Relaxed point defects in SrBi2O6 (P-31m)

Each is one defect in a periodic cell, named by the atoms that it adds and removes. Nearby atoms may have rearranged, and its site needn't be the most stable one. Unless it was free, the lattice is the bulk crystal's, which may come from another functional.

Bi in place of one O atom (Bi13O35Sr6, charge +7), loosely relaxed in r2SCAN:
54
Lattice="8.3569 4.8249 0 0 9.6497 0 0 0 10.7337" pbc="T T T"
Sr 2.777 4.29 0.022
O 7.785 9.68 1.343
O 7.248 6.698 1.429
O 1.826 6.945 1.424
O 7.231 12.658 1.437
O 1.666 2.675 1.491
O 4.217 8.166 1.472
O 4.756 4.907 1.575
O 4.383 11.512 1.668
Bi 8.328 8.085 2.609
Bi 8.246 11.268 2.617
Bi 5.569 3.275 2.749
Bi 5.649 6.413 2.705
Bi 2.793 1.839 3.037
Bi 2.802 7.941 3.151
O 0.886 4.914 3.634
O 6.507 8.024 3.71
O 6.387 4.862 3.832
O 0.883 7.962 3.783
O 6.605 11.472 3.86
O 0.964 1.948 4.009
O 3.945 6.544 4.004
O 3.394 9.709 3.97
O 3.926 3.15 4.09
Sr 8.241 4.899 5.44
Sr 5.722 9.759 5.425
Sr 2.67 4.737 5.495
O 1.597 6.691 6.697
O 4.617 7.813 6.748
O 2.052 9.808 6.82
O 4.792 4.85 6.915
O 7.344 12.726 6.926
O 7.396 6.62 6.987
O 7.65 9.644 6.959
O 4.522 11.358 6.982
O 1.76 3.118 7.068
Bi 2.786 8.078 7.569
Bi 5.622 6.431 8.033
Bi 2.76 1.66 8.132
Bi 5.558 3.222 8.052
Bi 8.333 11.256 8.073
Bi 8.334 8.077 8.195
O 3.606 6.553 9.149
O 1.251 7.964 9.243
O 0.736 4.916 9.314
O 6.001 4.856 9.33
O 6.497 7.876 9.295
O 3.534 9.377 9.303
O 1.076 1.816 9.382
O 4.001 2.706 9.43
O 6.78 11.72 9.359
Sr 7.984 4.907 10.623
Bi 2.902 7.822 10.584
Sr 5.74 10.039 10.725

Bi in place of one O atom (Bi13O35Sr6, charge +2, atomic moments summing to 0.8 μB), loosely relaxed in r2SCAN:
54
Lattice="8.3569 4.8249 0 0 9.6497 0 0 0 10.7337" pbc="T T T"
Sr 5.855 9.78 0.026
Sr 2.747 4.431 0.068
Bi 2.744 7.999 0.139
O 4.601 7.9 1.306
O 4.929 4.845 1.361
O 1.875 6.45 1.407
O 1.703 2.835 1.531
O 7.318 6.65 1.495
O 7.769 9.635 1.493
O 4.599 11.461 1.477
O 7.54 12.755 1.476
Bi 5.534 6.462 2.593
Bi 5.683 12.899 2.571
Bi 0.014 3.183 2.73
Bi 0.096 6.412 2.665
Bi 2.892 11.313 2.925
Bi 2.803 8.222 3.237
O 6.313 4.871 3.741
O 6.639 11.436 3.735
O 3.935 3.205 3.805
O 6.53 7.911 3.775
O 0.75 4.811 3.872
O 3.901 6.603 3.937
O 0.993 1.823 3.997
O 0.935 7.708 4.11
O 3.563 9.807 4.42
Sr 2.788 4.778 5.324
Sr 8.169 4.875 5.336
Sr 5.807 9.746 5.342
O 1.693 6.55 6.818
O 4.562 7.851 6.775
O 1.901 9.742 6.79
O 4.523 11.448 6.82
O 1.741 3.098 6.915
O 4.797 4.878 6.874
O 7.298 6.626 6.938
O 7.321 12.691 6.876
O 7.626 9.651 6.967
Bi 2.727 8.093 7.694
Bi 2.767 1.623 7.988
Bi 5.541 3.226 7.991
Bi 0.002 3.215 8.102
Bi 5.521 6.471 8.053
Bi 8.335 11.269 8.092
O 3.516 9.56 9.066
O 3.846 2.935 9.211
O 6.079 4.85 9.245
O 1.086 7.955 9.153
O 1.07 1.791 9.266
O 0.666 4.849 9.306
O 3.608 6.761 9.258
O 6.587 7.807 9.291
O 6.631 11.573 9.269
Sr 7.998 5.011 10.621

Bi in place of one O atom (Bi13O35Sr6, charge +4, atomic moments summing to 0.8 μB), loosely relaxed in r2SCAN:
54
Lattice="8.3569 4.8249 0 0 9.6497 0 0 0 10.7337" pbc="T T T"
Bi 2.727 8.148 0.017
Sr 2.749 4.508 0.056
Sr 5.864 9.838 0.051
O 4.913 4.839 1.433
O 7.867 9.62 1.434
O 7.423 12.646 1.425
O 1.763 2.767 1.541
O 7.311 6.689 1.471
O 4.454 7.931 1.522
O 1.9 6.665 1.556
O 4.486 11.415 1.607
Bi 5.681 12.894 2.622
Bi 0.023 3.187 2.713
Bi 0.044 6.406 2.668
Bi 5.596 6.437 2.651
Bi 2.894 1.79 3.005
Bi 2.845 8.005 3.206
O 6.405 4.848 3.742
O 0.79 4.808 3.836
O 6.589 7.895 3.819
O 6.622 11.41 3.77
O 3.968 3.244 3.918
O 1.045 1.792 3.976
O 3.961 6.513 4.026
O 0.907 7.808 4.009
O 3.572 9.809 4.1
Sr 2.733 4.764 5.45
Sr 8.169 4.904 5.419
Sr 5.76 9.735 5.404
O 1.978 9.783 6.727
O 1.617 6.6 6.801
O 4.531 7.847 6.762
O 4.761 4.904 6.905
O 4.478 11.467 6.855
O 7.292 12.738 6.93
O 1.683 3.1 6.956
O 7.271 6.652 6.985
O 7.59 9.67 7
Bi 2.701 8.109 7.657
Bi 2.728 1.651 8.033
Bi 5.493 3.251 8.025
Bi 5.492 6.494 8.074
Bi 8.288 11.292 8.116
Bi 8.316 8.068 8.158
O 3.507 9.558 9.071
O 1.084 8.004 9.164
O 1.021 1.778 9.294
O 3.813 2.934 9.271
O 0.644 4.892 9.339
O 5.96 4.882 9.306
O 3.561 6.803 9.286
O 6.521 7.846 9.327
O 6.61 11.632 9.315
Sr 7.917 4.968 10.604

Bi in place of one O atom (Bi13O35Sr6, charge +6, atomic moments summing to 0.9 μB), loosely relaxed in r2SCAN:
54
Lattice="8.3569 4.8249 0 0 9.6497 0 0 0 10.7337" pbc="T T T"
Sr 2.767 4.412 0.025
O 7.809 9.649 1.387
O 7.295 12.635 1.415
O 1.711 2.718 1.497
O 4.81 4.871 1.545
O 7.286 6.687 1.461
O 1.88 6.786 1.526
O 4.329 7.986 1.636
O 4.436 11.445 1.629
Bi 8.309 11.256 2.625
Bi 0.006 3.235 2.654
Bi 5.608 3.252 2.699
Bi 5.645 6.417 2.698
Bi 2.839 1.789 2.988
Bi 2.838 7.852 3.214
O 0.883 4.889 3.697
O 6.398 4.835 3.806
O 6.586 7.936 3.806
O 0.906 7.967 3.816
O 6.623 11.441 3.822
O 3.429 9.671 3.943
O 1.025 1.891 3.991
O 3.955 3.119 4.033
O 3.989 6.475 4.093
Sr 8.216 4.939 5.441
Sr 5.706 9.757 5.41
Sr 2.706 4.692 5.491
O 1.607 6.655 6.694
O 4.584 7.848 6.764
O 2.037 9.812 6.764
O 4.769 4.892 6.92
O 4.489 11.421 6.924
O 7.313 12.748 6.903
O 1.702 3.106 7.027
O 7.332 6.634 7.013
O 7.605 9.657 6.968
Bi 2.739 8.092 7.586
Bi 5.525 3.252 8.033
Bi 2.737 1.665 8.1
Bi 5.552 6.475 8.07
Bi 8.314 11.284 8.052
Bi 8.308 8.085 8.192
O 3.583 6.706 9.216
O 1.17 8.002 9.161
O 3.539 9.495 9.167
O 0.686 4.93 9.312
O 5.955 4.879 9.334
O 6.491 7.888 9.326
O 6.72 11.708 9.32
O 1.044 1.813 9.353
O 3.915 2.827 9.356
Sr 7.938 4.939 10.6
Bi 2.816 8.017 10.654
Sr 5.815 9.978 10.721

Bi in place of one Sr atom (Bi13O36Sr5, charge +3), loosely relaxed in r2SCAN:
54
Lattice="8.3569 4.8249 0 0 9.6497 0 0 0 10.7337" pbc="T T T"
Bi 8.324 4.825 0.011
Sr 5.542 9.648 0.033
O 1.722 3.028 1.389
O 4.841 4.821 1.385
O 7.41 6.412 1.375
O 1.719 6.626 1.395
O 4.499 7.84 1.423
O 1.812 9.643 1.376
O 7.645 9.646 1.42
O 4.49 11.464 1.422
O 7.418 12.887 1.382
Bi 2.735 1.646 2.594
Bi 0.021 3.22 2.595
Bi 5.522 3.248 2.589
Bi 0.016 6.426 2.596
Bi 5.517 6.399 2.591
Bi 2.745 8.005 2.598
O 6.585 7.853 3.66
O 3.465 9.655 3.671
O 6.582 11.444 3.659
O 1.005 1.792 3.795
O 3.785 3.049 3.783
O 0.719 4.824 3.784
O 6.243 4.826 3.797
O 3.777 6.588 3.778
O 1.017 7.845 3.801
Sr 2.763 4.827 5.376
Sr 8.326 4.825 5.376
Sr 5.539 9.651 5.371
O 7.28 6.631 6.95
O 4.519 7.884 6.964
O 2.049 9.65 6.957
O 7.574 9.652 6.974
O 4.51 11.43 6.961
O 7.29 12.681 6.955
O 1.716 3.032 7.087
O 4.833 4.821 7.076
O 1.713 6.623 7.083
Bi 5.55 6.47 8.15
Bi 8.285 8.047 8.157
Bi 2.781 8.074 8.155
Bi 2.776 11.229 8.159
Bi 8.281 11.258 8.158
Bi 5.561 12.83 8.155
O 3.808 3.011 9.33
O 0.654 4.829 9.329
O 3.799 6.635 9.326
O 0.883 1.589 9.372
O 6.49 4.833 9.369
O 6.578 7.848 9.354
O 0.892 8.06 9.376
O 3.467 9.654 9.354
O 6.576 11.449 9.36
Sr 2.754 4.828 10.715

Bi in place of one Sr atom (Bi13O36Sr5, charge +1), loosely relaxed in r2SCAN:
54
Lattice="8.3569 4.8249 0 0 9.6497 0 0 0 10.7337" pbc="T T T"
Sr 2.756 4.825 0.007
Bi 8.319 4.828 0.006
Sr 5.539 9.65 0.012
O 1.726 3.036 1.469
O 4.83 4.823 1.466
O 7.346 6.521 1.457
O 1.722 6.619 1.47
O 4.512 7.862 1.479
O 1.935 9.649 1.46
O 7.617 9.647 1.473
O 4.505 11.445 1.481
O 7.346 12.777 1.452
Bi 8.345 8.04 2.65
Bi 8.337 11.259 2.649
Bi 2.745 1.619 2.655
Bi 5.541 3.228 2.653
Bi 5.533 6.422 2.652
Bi 2.754 8.033 2.652
O 1 1.788 3.841
O 3.784 3.049 3.829
O 0.703 4.827 3.829
O 6.259 4.827 3.843
O 3.78 6.599 3.828
O 1.006 7.858 3.839
O 6.577 7.862 3.787
O 3.478 9.653 3.795
O 6.57 11.43 3.786
Sr 2.757 4.827 5.376
Sr 8.329 4.825 5.37
Sr 5.537 9.648 5.369
O 7.292 6.61 6.915
O 4.52 7.876 6.922
O 2.039 9.648 6.905
O 7.592 9.648 6.917
O 4.515 11.429 6.92
O 7.298 12.696 6.914
O 1.727 3.042 6.958
O 4.822 4.823 6.967
O 1.721 6.614 6.956
Bi 2.759 1.598 8.094
Bi 5.544 6.447 8.102
Bi 8.318 8.041 8.096
Bi 2.766 8.053 8.095
Bi 8.31 11.26 8.095
Bi 5.552 12.852 8.1
O 0.949 1.699 9.293
O 3.793 3.029 9.272
O 0.688 4.828 9.266
O 6.365 4.827 9.304
O 3.786 6.615 9.274
O 6.58 7.859 9.281
O 0.951 7.953 9.285
O 3.471 9.653 9.278
O 6.574 11.435 9.28

Bi in place of one Sr atom (Bi13O36Sr5, charge +2, atomic moments summing to 0.9 μB), loosely relaxed in r2SCAN:
54
Lattice="8.3569 4.8249 0 0 9.6497 0 0 0 10.7337" pbc="T T T"
Bi 8.326 4.826 0.008
Sr 5.541 9.649 0.024
O 1.723 3.03 1.432
O 4.831 4.822 1.434
O 7.369 6.479 1.427
O 1.721 6.622 1.437
O 1.886 9.644 1.433
O 7.376 12.82 1.429
O 4.507 7.853 1.462
O 7.628 9.647 1.457
O 4.5 11.451 1.462
Bi 2.741 1.634 2.632
Bi 0.003 3.215 2.627
Bi 5.531 3.239 2.628
Bi 5.525 6.409 2.63
Bi 2.75 8.015 2.635
Bi 8.355 11.257 2.629
O 6.582 7.856 3.734
O 3.47 9.653 3.741
O 6.576 11.438 3.733
O 1.005 1.792 3.825
O 3.787 3.047 3.818
O 0.713 4.824 3.809
O 6.256 4.826 3.825
O 3.78 6.592 3.814
O 1.012 7.85 3.829
Sr 2.754 4.826 5.382
Sr 8.329 4.825 5.373
Sr 5.54 9.649 5.365
O 7.286 6.623 6.921
O 4.519 7.883 6.939
O 2.042 9.65 6.925
O 7.583 9.651 6.94
O 4.512 11.429 6.935
O 7.293 12.687 6.925
O 1.721 3.036 7.013
O 4.827 4.823 7.01
O 1.717 6.621 7.011
Bi 5.549 6.459 8.116
Bi 8.3 8.042 8.118
Bi 2.772 8.067 8.119
Bi 2.766 11.235 8.121
Bi 8.295 11.263 8.118
Bi 5.558 12.842 8.118
O 0.921 1.655 9.319
O 3.799 3.023 9.289
O 0.672 4.829 9.287
O 6.417 4.832 9.32
O 3.792 6.623 9.289
O 6.578 7.854 9.312
O 0.928 7.996 9.321
O 3.468 9.653 9.315
O 6.575 11.445 9.316
Sr 2.754 4.826 10.726
